Relaxed surfaces of RhBi4 (Ia-3d)

Miller indices refer to the conventional cell with roughly a = 14.9 Å. A slab's termination, or an adsorbate's site, needn't be the most stable one. Unless it was free, the lattice is the bulk crystal's, which may come from another functional.

A (110) slab (48 Bi and 12 Rh atoms), relaxed in r2SCAN+rVV10:
60
Lattice="13.0024 0 0 -4.3341 12.2588 0 0 0 26.962" pbc="T T F"
Bi 4.242 1.595 7.183
Bi -2.075 10.664 7.183
Bi 1.313 1.407 7.589
Bi 0.854 10.852 7.589
Bi 2.291 4.765 8.611
Bi -0.124 7.494 8.611
Bi 5.259 4.212 9.536
Bi 9.91 8.047 9.536
Rh 3.181 2.252 9.605
Rh -1.014 10.007 9.605
Bi 4.829 0.059 10.304
Bi -2.662 12.2 10.304
Bi -1.63 5.332 10.371
Bi 3.797 6.927 10.371
Rh 1.084 6.129 10.815
Rh 9.752 0 11.225
Bi 1.14 3.343 11.255
Bi 1.027 8.916 11.255
Bi 8.075 4.639 11.673
Bi 7.094 7.62 11.673
Bi 4.141 2.809 12.21
Rh 5.329 5.354 12.16
Rh 9.84 6.905 12.16
Bi -1.974 9.45 12.21
Bi 10.951 1.999 12.468
Bi 4.219 10.259 12.468
Bi 7.695 1.048 12.601
Bi 7.474 11.211 12.601
Bi 2.71 5.548 13.083
Bi -0.543 6.71 13.083
Bi 1.624 0.581 13.879
Bi 0.543 11.678 13.879
Bi 9.641 5.082 14.361
Bi 5.528 7.177 14.361
Bi 6.386 4.13 14.494
Bi 8.783 8.129 14.494
Rh 12.007 0.775 14.802
Bi 0.193 3.32 14.752
Bi 1.974 8.938 14.752
Rh 3.162 11.483 14.802
Bi 9.262 1.491 15.289
Bi 5.908 10.768 15.289
Bi 3.195 2.786 15.707
Rh 7.585 6.129 15.737
Bi -1.027 9.472 15.707
Rh 3.251 0 16.147
Bi 5.964 0.797 16.591
Bi -3.797 11.461 16.591
Bi -0.495 6.07 16.658
Bi 2.662 6.188 16.658
Bi 12.077 1.917 17.426
Rh 1.153 3.877 17.357
Rh 1.014 8.381 17.357
Bi 3.092 10.342 17.426
Bi 2.043 1.365 18.351
Bi 0.124 10.894 18.351
Bi 3.021 4.723 19.373
Bi -0.854 7.536 19.373
Bi 0.092 4.535 19.779
Bi 2.075 7.724 19.779

A (110) slab (48 Bi and 12 Rh atoms), relaxed in r2SCAN+rVV10:
60
Lattice="13.0024 0 0 -4.3341 12.2588 0 0 0 24.2317" pbc="T T F"
Bi 2.189 4.465 7.116
Bi -0.022 7.794 7.116
Bi 11.418 1.33 7.923
Bi 3.751 10.929 7.923
Bi 8.444 1.67 7.953
Bi 6.726 10.588 7.953
Bi 5.185 3.914 8.051
Bi 9.984 8.345 8.051
Rh 3.049 2.187 8.466
Rh -0.882 10.072 8.466
Bi -1.657 5.512 8.609
Bi 3.824 6.747 8.609
Bi 4.822 0.117 8.927
Bi -2.655 12.142 8.927
Rh 1.084 6.129 9.124
Rh 9.752 0 9.82
Bi 0.957 3.372 9.782
Bi 1.21 8.887 9.782
Bi 8.145 4.663 10.056
Bi 7.024 7.596 10.056
Rh 5.402 5.274 10.556
Rh 9.768 6.985 10.556
Bi 4.073 2.789 10.896
Bi -1.906 9.469 10.896
Bi 7.636 0.901 11.403
Bi 10.668 2.065 11.42
Bi 2.709 5.609 11.385
Bi -0.542 6.649 11.385
Bi 4.502 10.194 11.42
Bi 7.534 11.357 11.403
Bi 1.625 0.52 12.846
Bi 6.669 4.064 12.812
Bi 9.701 5.228 12.828
Bi 5.468 7.031 12.828
Bi 8.501 8.194 12.812
Bi 0.542 11.739 12.846
Bi 0.261 3.34 13.335
Bi 1.906 8.919 13.335
Rh 11.935 0.856 13.676
Rh 3.235 11.403 13.676
Bi 9.192 1.466 14.176
Bi 5.978 10.792 14.176
Bi 3.377 2.758 14.45
Rh 7.585 6.129 14.411
Bi -1.21 9.501 14.45
Rh 3.251 0 15.108
Bi -0.488 6.013 15.305
Bi 2.655 6.246 15.305
Bi 5.991 0.617 15.622
Bi -3.824 11.642 15.622
Rh 1.286 3.943 15.766
Rh 0.882 8.316 15.766
Bi 12.151 2.215 16.181
Bi 3.018 10.044 16.181
Bi 8.893 4.459 16.278
Bi 5.918 4.8 16.308
Bi 9.251 7.459 16.308
Bi 6.277 7.8 16.278
Bi 2.145 1.664 17.116
Bi 0.022 10.594 17.116

A (211) slab (96 Bi and 24 Rh atoms), relaxed in r2SCAN+rVV10:
120
Lattice="13.0024 0 0 0 21.2328 0 0 0 28.2511" pbc="T T F"
Rh 3.164 3.675 7.635
Rh 9.665 6.942 7.635
Bi 4.268 1.271 7.793
Bi 10.769 9.345 7.793
Bi 1.09 2.138 8.342
Bi 7.591 8.478 8.342
Bi 0.154 11.602 9.05
Bi 6.655 20.247 9.05
Bi 5.309 3.875 9.201
Bi 11.81 6.741 9.201
Bi 8.081 1.785 9.532
Bi 1.58 8.831 9.532
Bi 2.621 15.002 9.496
Bi 12.631 15.054 9.493
Bi 6.13 16.795 9.493
Bi 9.122 16.847 9.496
Bi 2.035 4.834 9.7
Bi 8.536 5.782 9.7
Bi 3.144 11.561 10.163
Bi 9.645 20.288 10.163
Rh 5.428 1.24 10.337
Bi 11.349 3.058 10.265
Bi 4.848 7.559 10.265
Rh 11.929 9.377 10.337
Bi 2.682 0.368 10.439
Bi 9.183 10.248 10.439
Bi 6.187 14.032 10.987
Bi 9.219 14.084 11.006
Bi 2.718 17.766 11.006
Bi 12.688 17.817 10.987
Rh 1.025 2.645 11.134
Rh 7.526 7.971 11.134
Rh 1.117 13.274 11.15
Rh 7.618 18.575 11.15
Bi 12.395 0.463 11.865
Rh 9.689 1.35 11.851
Bi 3.747 3.005 11.868
Bi 10.248 7.611 11.868
Rh 3.188 9.266 11.851
Bi 5.894 10.154 11.865
Bi 12.038 11.59 12.053
Bi 5.537 20.26 12.053
Bi 12.85 4.903 12.403
Bi 6.349 5.713 12.403
Bi 7.02 1.873 12.588
Bi 0.519 8.743 12.588
Bi 2.749 14.945 12.716
Bi 12.49 15.029 12.711
Bi 5.989 16.82 12.711
Bi 9.25 16.904 12.716
Bi 9.8 3.984 12.87
Bi 3.299 6.632 12.87
Bi 2.034 11.533 13.171
Bi 8.535 20.316 13.171
Rh 7.667 14.619 13.341
Rh 1.166 17.23 13.341
Bi 8.665 12.02 13.787
Bi 2.164 19.829 13.787
Bi 0.934 2.316 13.957
Bi 7.435 8.3 13.957
Bi 5.567 12.933 14.294
Bi 12.069 18.917 14.294
Bi 10.839 1.404 14.464
Bi 4.337 9.212 14.464
Rh 11.837 4.002 14.91
Rh 5.336 6.614 14.91
Bi 4.468 0.917 15.08
Bi 10.969 9.7 15.08
Bi 9.703 14.601 15.381
Bi 3.202 17.248 15.381
Bi 3.752 4.328 15.535
Bi 7.014 4.412 15.54
Bi 0.512 6.204 15.54
Bi 10.253 6.288 15.535
Bi 12.484 12.489 15.664
Bi 5.983 19.36 15.664
Bi 6.654 15.52 15.848
Bi 0.152 16.329 15.848
Bi 7.466 0.973 16.198
Bi 0.965 9.643 16.198
Bi 7.108 11.079 16.386
Rh 9.814 11.967 16.4
Bi 2.754 13.621 16.383
Bi 9.256 18.228 16.383
Rh 3.313 19.882 16.4
Bi 0.607 20.77 16.386
Rh 5.385 2.658 17.101
Rh 11.886 7.959 17.101
Rh 5.476 13.261 17.117
Rh 11.977 18.588 17.117
Bi 10.285 3.467 17.245
Bi 3.783 7.149 17.245
Bi 0.314 3.416 17.264
Bi 6.816 7.2 17.264
Bi 3.819 10.984 17.812
Bi 10.321 20.865 17.812
Rh 1.074 11.856 17.914
Rh 7.575 19.993 17.914
Bi 8.154 13.674 17.986
Bi 1.653 18.175 17.986
Bi 3.357 0.944 18.088
Bi 9.858 9.672 18.088
Bi 4.467 15.45 18.551
Bi 10.968 16.399 18.551
Bi 11.423 12.402 18.72
Bi 4.922 19.448 18.72
Bi 3.88 4.386 18.755
Bi 6.873 4.438 18.758
Bi 0.372 6.178 18.758
Bi 10.382 6.23 18.755
Bi 1.192 14.492 19.05
Bi 7.693 17.357 19.05
Bi 6.347 0.986 19.201
Bi 12.849 9.631 19.201
Bi 5.411 12.755 19.909
Bi 11.912 19.094 19.909
Bi 2.233 11.888 20.459
Bi 8.734 19.961 20.459
Rh 3.337 14.291 20.616
Rh 9.838 17.558 20.616

A (100) slab (96 Bi and 24 Rh atoms), relaxed in r2SCAN+rVV10:
120
Lattice="15.0138 0 0 0 15.0138 0 0 0 30.1845" pbc="T T F"
Bi 0.767 2.279 7.266
Bi 14.117 5.364 7.332
Bi 6.74 9.786 7.266
Bi 8.404 12.871 7.332
Rh 3.345 1.889 7.848
Rh 4.162 9.396 7.848
Bi 5.229 7.105 8.616
Bi 2.278 14.612 8.616
Bi 9.951 0.282 8.684
Bi 12.57 7.789 8.684
Bi 12.295 3.561 8.916
Bi 2.692 4.174 8.95
Bi 10.226 11.068 8.916
Bi 4.814 11.68 8.95
Rh 14.999 3.823 9.548
Rh 7.522 11.33 9.548
Bi 14.619 0.999 9.886
Bi 0.345 6.62 9.95
Bi 7.902 8.506 9.886
Bi 7.162 14.127 9.95
Bi 4.169 1.406 10.35
Bi 3.338 8.913 10.35
Bi 10.883 5.982 10.372
Bi 11.638 13.489 10.372
Bi 9 2.712 11.006
Bi 6.035 4.687 11.015
Bi 13.521 10.219 11.006
Bi 1.472 12.194 11.015
Rh 13.087 7.422 11.435
Rh 5.607 7.499 11.372
Rh 9.434 14.929 11.435
Rh 1.9 15.006 11.372
Bi 1.569 2.823 11.661
Bi 5.938 10.33 11.661
Bi 13.549 4.661 11.779
Bi 8.972 12.168 11.779
Bi 11.623 1.46 12.3
Bi 3.416 6.002 12.257
Bi 10.898 8.967 12.3
Bi 4.091 13.509 12.257
Bi 7.869 6.53 12.783
Bi 14.652 14.037 12.783
Bi 7.185 0.943 12.894
Bi 0.322 8.45 12.894
Rh 7.539 3.745 13.275
Rh 14.982 11.252 13.275
Bi 10.336 4.094 13.629
Bi 12.184 11.601 13.629
Bi 4.741 3.393 13.656
Bi 2.766 10.9 13.656
Bi 2.261 0.388 14.146
Bi 5.246 7.895 14.146
Bi 12.74 7.117 14.233
Bi 9.781 14.624 14.233
Bi 14.084 2.225 14.748
Bi 0.967 5.199 14.674
Bi 8.437 9.732 14.748
Bi 6.54 12.705 14.674
Rh 11.265 1.844 15.108
Rh 3.758 5.663 15.076
Rh 11.256 9.351 15.108
Rh 3.749 13.17 15.076
Bi 6.577 5.282 15.436
Bi 0.93 12.789 15.436
Bi 8.474 2.308 15.51
Bi 14.047 9.815 15.51
Bi 5.233 0.39 15.952
Bi 9.768 7.118 16.038
Bi 2.274 7.897 15.952
Bi 12.753 14.625 16.038
Bi 12.248 4.114 16.529
Bi 10.273 11.62 16.529
Bi 2.829 3.413 16.556
Bi 4.677 10.92 16.556
Rh 0.032 3.762 16.909
Rh 7.475 11.268 16.909
Bi 14.692 6.563 17.291
Bi 7.829 14.07 17.291
Bi 0.362 0.977 17.402
Bi 7.145 8.484 17.402
Bi 10.923 1.505 17.928
Bi 4.116 6.047 17.885
Bi 11.598 9.012 17.928
Bi 3.391 13.554 17.885
Bi 6.042 2.846 18.405
Bi 1.465 10.353 18.405
Bi 9.076 4.684 18.523
Bi 13.445 12.191 18.523
Rh 5.58 0.085 18.75
Rh 1.927 7.592 18.75
Rh 13.114 0.008 18.813
Rh 9.407 7.515 18.813
Bi 13.542 2.82 19.17
Bi 1.493 4.795 19.178
Bi 8.979 10.326 19.17
Bi 6.014 12.302 19.178
Bi 3.376 1.525 19.813
Bi 11.676 6.101 19.835
Bi 4.131 9.032 19.813
Bi 10.845 13.607 19.835
Bi 7.852 0.887 20.235
Bi 14.669 8.394 20.235
Bi 7.112 6.508 20.298
Bi 0.395 14.015 20.298
Rh 7.492 3.684 20.636
Rh 0.015 11.191 20.636
Bi 10.199 3.333 21.235
Bi 12.321 10.84 21.235
Bi 4.788 3.946 21.269
Bi 2.719 11.453 21.269
Bi 2.444 7.225 21.5
Bi 5.063 14.732 21.5
Bi 12.736 0.402 21.568
Bi 9.785 7.909 21.568
Rh 10.852 5.617 22.337
Rh 11.669 13.124 22.337
Bi 6.61 2.142 22.853
Bi 8.274 5.228 22.919
Bi 0.897 9.649 22.853
Bi 14.247 12.735 22.919
